Relaxed structures: I4/mcm CuAl2(110) on Im-3m W(110)

4 cells of CuAl2(110) on 11 of W(110), with [1-13] along [1-15]; the film is strained by +0.1% and −4.5% in the plane and +1.6% along its normal. The learned potential PET-MAD placed the film on the substrate, for up to three pairs of terminations. DFT then relaxed up to 6 Å on each side of the interface, with the rest of the substrate held and the rest of the film rigid, and the same atoms of each slab alone.

The strained slab of I4/mcm CuAl2(110) alone (48 Al and 24 Cu atoms), relaxed in r2SCAN+rVV10:
72
Lattice="-2.7356 -7.7376 0 9.1188 -2.5792 0 0 0 25.6" pbc="T T F"
Al 6.181 -9.689 7.183
Al 1.621 -8.399 7.183
Al 4.237 -7.762 7.183
Al -0.322 -6.473 7.183
Al 5.269 -5.176 7.183
Al 7.885 -4.538 7.183
Al 0.709 -3.886 7.183
Al 3.325 -3.249 7.183
Al 7.033 -7.114 8.3
Al 2.473 -5.824 8.3
Al 6.121 -2.6 8.3
Al 1.562 -1.311 8.3
Cu 5.209 -8.726 9.359
Cu 0.65 -7.436 9.359
Cu 4.753 -6.469 9.366
Cu 0.193 -5.179 9.367
Cu 4.297 -4.212 9.36
Cu 8.4 -3.245 9.367
Cu -0.262 -2.922 9.359
Cu 3.841 -1.955 9.366
Al 2.929 -8.081 10.017
Al -1.63 -6.792 10.017
Al 6.577 -4.857 10.017
Al 2.017 -3.567 10.017
Al 5.736 -7.428 11.492
Al 1.177 -6.138 11.492
Al 3.769 -5.51 11.491
Al -0.79 -4.221 11.491
Al 4.824 -2.914 11.492
Al 7.417 -2.286 11.491
Al 0.265 -1.625 11.492
Al 2.857 -0.997 11.491
Al 2.929 -8.082 12.811
Al -1.63 -6.792 12.811
Al 6.577 -4.858 12.811
Al 2.017 -3.568 12.811
Cu 5.208 -8.725 13.627
Cu 0.648 -7.436 13.627
Cu 4.752 -6.469 13.612
Cu 0.192 -5.179 13.612
Cu 4.296 -4.212 13.627
Cu 8.399 -3.245 13.612
Cu -0.263 -2.922 13.627
Cu 3.84 -1.955 13.612
Al 7.033 -7.113 14.41
Al 2.474 -5.823 14.41
Al 6.122 -2.599 14.41
Al 1.562 -1.31 14.41
Al 6.19 -9.71 15.75
Al 1.63 -8.42 15.75
Al 4.228 -7.749 15.748
Al -0.331 -6.46 15.748
Al 5.278 -5.196 15.75
Al 7.876 -4.525 15.748
Al 0.719 -3.907 15.75
Al 3.316 -3.236 15.748
Al 7.036 -7.12 17.111
Al 2.476 -5.83 17.111
Al 6.124 -2.606 17.111
Al 1.564 -1.317 17.111
Cu 5.211 -8.732 17.851
Cu 0.651 -7.443 17.851
Cu 4.756 -6.475 17.901
Cu 0.197 -5.185 17.901
Cu 4.299 -4.219 17.851
Cu 8.404 -3.251 17.901
Cu -0.26 -2.929 17.851
Cu 3.844 -1.961 17.901
Al 2.933 -8.085 18.409
Al -1.627 -6.796 18.409
Al 6.58 -4.861 18.409
Al 2.021 -3.572 18.409

The interface (48 Al, 24 Cu and 66 W atoms), relaxed in r2SCAN+rVV10:
138
Lattice="-2.7356 -7.7376 0 9.1188 -2.5792 0 0 0 38.4" pbc="T T F"
W 1.825 -9.024 7.056
W 4.56 -9.024 7.056
W -1.823 -6.445 7.056
W 0.913 -6.445 7.056
W 3.648 -6.445 7.056
W 6.384 -6.445 7.056
W 0.001 -3.866 7.056
W 2.736 -3.866 7.056
W 5.472 -3.866 7.056
W 8.208 -3.866 7.056
W 1.825 -1.287 7.056
W -2.734 -7.736 9.207
W 0.001 -7.736 9.207
W 2.737 -7.736 9.207
W 5.472 -7.736 9.207
W -0.911 -5.157 9.207
W 1.825 -5.157 9.207
W 4.561 -5.157 9.207
W 7.296 -5.157 9.207
W 0.913 -2.578 9.207
W 3.649 -2.578 9.207
W 6.384 -2.578 9.207
W 4.559 -9.027 11.435
W -1.824 -6.448 11.435
W 0.912 -6.448 11.435
W 3.647 -6.448 11.435
W 6.383 -6.448 11.435
W 0 -3.869 11.435
W 2.736 -3.869 11.435
W 5.471 -3.869 11.435
W 8.207 -3.869 11.435
W 1.824 -1.29 11.435
W 4.559 -1.29 11.435
W 0.004 -7.739 13.678
W 2.731 -7.735 13.671
W 5.473 -7.733 13.666
W -0.904 -5.153 13.667
W 1.823 -5.154 13.682
W 4.555 -5.16 13.659
W 7.305 -5.158 13.668
W 0.919 -2.578 13.68
W 3.642 -2.577 13.677
W 6.385 -2.575 13.659
W 0.005 -0.003 13.665
W 1.814 -9.019 15.922
W 4.56 -9.011 15.876
W -1.829 -6.454 15.869
W 0.924 -6.439 15.925
W 3.636 -6.447 15.899
W 6.389 -6.444 15.899
W 0.016 -3.857 15.922
W 2.725 -3.865 15.933
W 5.482 -3.866 15.853
W 8.224 -3.884 15.9
W 1.832 -1.293 15.939
W -0.982 -5.201 18.006
W 4.636 -5.114 17.988
W 6.354 -2.605 18
W -2.696 -7.699 18.051
W 0.017 -7.7 18.15
W 5.425 -7.729 18.149
W 3.683 -2.588 18.139
W 2.761 -7.752 18.16
W 1.795 -5.168 18.225
W 7.328 -5.158 18.169
W 0.93 -2.549 18.258
Al 3.762 -5.884 20.161
Al -0.429 -4.208 20.186
Al 7.643 -2.435 20.185
Cu 5.721 -4.076 20.292
Al 2.983 -1.304 20.331
Cu 6.804 -8.6 20.353
Cu 6.204 -6.348 20.418
Cu 5.34 -1.773 20.446
Cu 0.751 -0.608 20.547
Cu 1.888 -7.29 20.599
Cu 1.676 -5.035 20.943
Cu 1.29 -2.813 20.948
Al 4.428 -7.973 21.466
Al -0.253 -6.646 21.484
Al 7.964 -4.708 21.49
Al 3.626 -3.508 21.499
Al 6.201 -9.89 22.715
Al 7.129 -7.326 22.698
Al 5.304 -5.372 22.689
Al 6.261 -2.804 22.693
Al 1.646 -8.608 22.775
Al 2.682 -6.049 22.871
Al 0.605 -4.104 22.939
Al 1.774 -1.469 22.891
Al 4.404 -7.965 24.142
Al -0.172 -6.678 24.168
Al 8.041 -4.744 24.162
Al 3.515 -3.445 24.177
Cu 6.669 -8.597 24.944
Cu 6.209 -6.352 24.924
Cu 5.785 -4.1 24.949
Cu 5.344 -1.846 24.925
Cu 0.722 -0.537 24.942
Cu 2.114 -7.334 24.964
Cu 1.676 -5.065 24.967
Cu 1.22 -2.795 24.985
Al 3.945 -5.707 25.77
Al -0.615 -4.418 25.77
Al 7.592 -2.483 25.77
Al 3.033 -1.194 25.77
Al 3.116 -8.293 27.09
Al 5.688 -7.635 27.088
Al -1.443 -7.004 27.09
Al 1.129 -6.345 27.088
Al 6.763 -5.069 27.09
Al 2.204 -3.78 27.09
Al 4.776 -3.121 27.088
Al 0.217 -1.832 27.088
Al 3.942 -5.711 28.487
Al -0.617 -4.421 28.487
Al 7.59 -2.487 28.487
Al 3.031 -1.197 28.487
Cu 6.677 -8.611 29.2
Cu 2.117 -7.322 29.2
Cu 6.223 -6.353 29.215
Cu 1.663 -5.064 29.215
Cu 5.765 -4.098 29.2
Cu 1.205 -2.808 29.2
Cu 5.311 -1.84 29.215
Cu 0.751 -0.55 29.215
Al 4.399 -7.964 30.203
Al -0.161 -6.674 30.203
Al 8.046 -4.74 30.203
Al 3.487 -3.45 30.203
Al 6.179 -9.893 31.387
Al 1.619 -8.604 31.387
Al 7.173 -7.33 31.385
Al 2.613 -6.04 31.385
Al 5.267 -5.38 31.387
Al 0.707 -4.09 31.387
Al 6.261 -2.816 31.385
Al 1.701 -1.527 31.385

The strained slab of I4/mcm CuAl2(110) alone (48 Al and 24 Cu atoms), relaxed in r2SCAN+rVV10:
72
Lattice="-2.7356 -7.7376 0 9.1188 -2.5792 0 0 0 25.6" pbc="T T F"
Al 3.96 -5.696 7.065
Al -0.599 -4.407 7.065
Al 7.608 -2.472 7.065
Al 3.048 -1.183 7.064
Cu 6.696 -8.598 7.647
Cu 2.137 -7.308 7.646
Cu 5.784 -4.084 7.647
Cu 1.225 -2.795 7.646
Cu 6.24 -6.341 7.686
Cu 1.68 -5.052 7.686
Cu 5.328 -1.828 7.686
Cu 0.769 -0.538 7.686
Al 4.416 -7.953 8.42
Al -0.143 -6.664 8.421
Al 8.064 -4.729 8.42
Al 3.504 -3.439 8.421
Al 6.183 -9.874 9.801
Al 1.623 -8.585 9.801
Al 7.21 -7.32 9.801
Al 2.65 -6.031 9.801
Al 5.271 -5.361 9.801
Al 0.711 -4.071 9.801
Al 6.298 -2.806 9.801
Al 1.739 -1.517 9.801
Al 4.416 -7.952 11.169
Al -0.143 -6.662 11.169
Al 8.064 -4.728 11.169
Al 3.504 -3.438 11.169
Cu 6.696 -8.597 11.985
Cu 2.137 -7.308 11.985
Cu 6.24 -6.34 11.952
Cu 1.681 -5.051 11.953
Cu 5.784 -4.083 11.985
Cu 1.225 -2.794 11.985
Cu 5.328 -1.827 11.953
Cu 0.769 -0.537 11.953
Al 3.96 -5.695 12.793
Al -0.599 -4.406 12.793
Al 7.608 -2.471 12.793
Al 3.048 -1.182 12.793
Al 3.131 -8.281 14.113
Al 5.704 -7.623 14.112
Al -1.428 -6.992 14.113
Al 1.144 -6.333 14.112
Al 6.779 -5.057 14.113
Al 2.22 -3.768 14.113
Al 4.792 -3.109 14.112
Al 0.233 -1.82 14.112
Al 3.958 -5.699 15.51
Al -0.601 -4.409 15.51
Al 7.605 -2.475 15.51
Al 3.046 -1.185 15.51
Cu 6.692 -8.599 16.223
Cu 2.133 -7.31 16.223
Cu 6.238 -6.341 16.239
Cu 1.679 -5.052 16.239
Cu 5.78 -4.086 16.223
Cu 1.221 -2.796 16.223
Cu 5.326 -1.828 16.239
Cu 0.767 -0.538 16.239
Al 4.414 -7.952 17.227
Al -0.145 -6.662 17.227
Al 8.062 -4.728 17.227
Al 3.502 -3.438 17.227
Al 6.194 -9.881 18.41
Al 1.635 -8.591 18.41
Al 7.188 -7.318 18.408
Al 2.629 -6.028 18.408
Al 5.282 -5.367 18.41
Al 0.723 -4.078 18.41
Al 6.276 -2.804 18.408
Al 1.717 -1.515 18.408
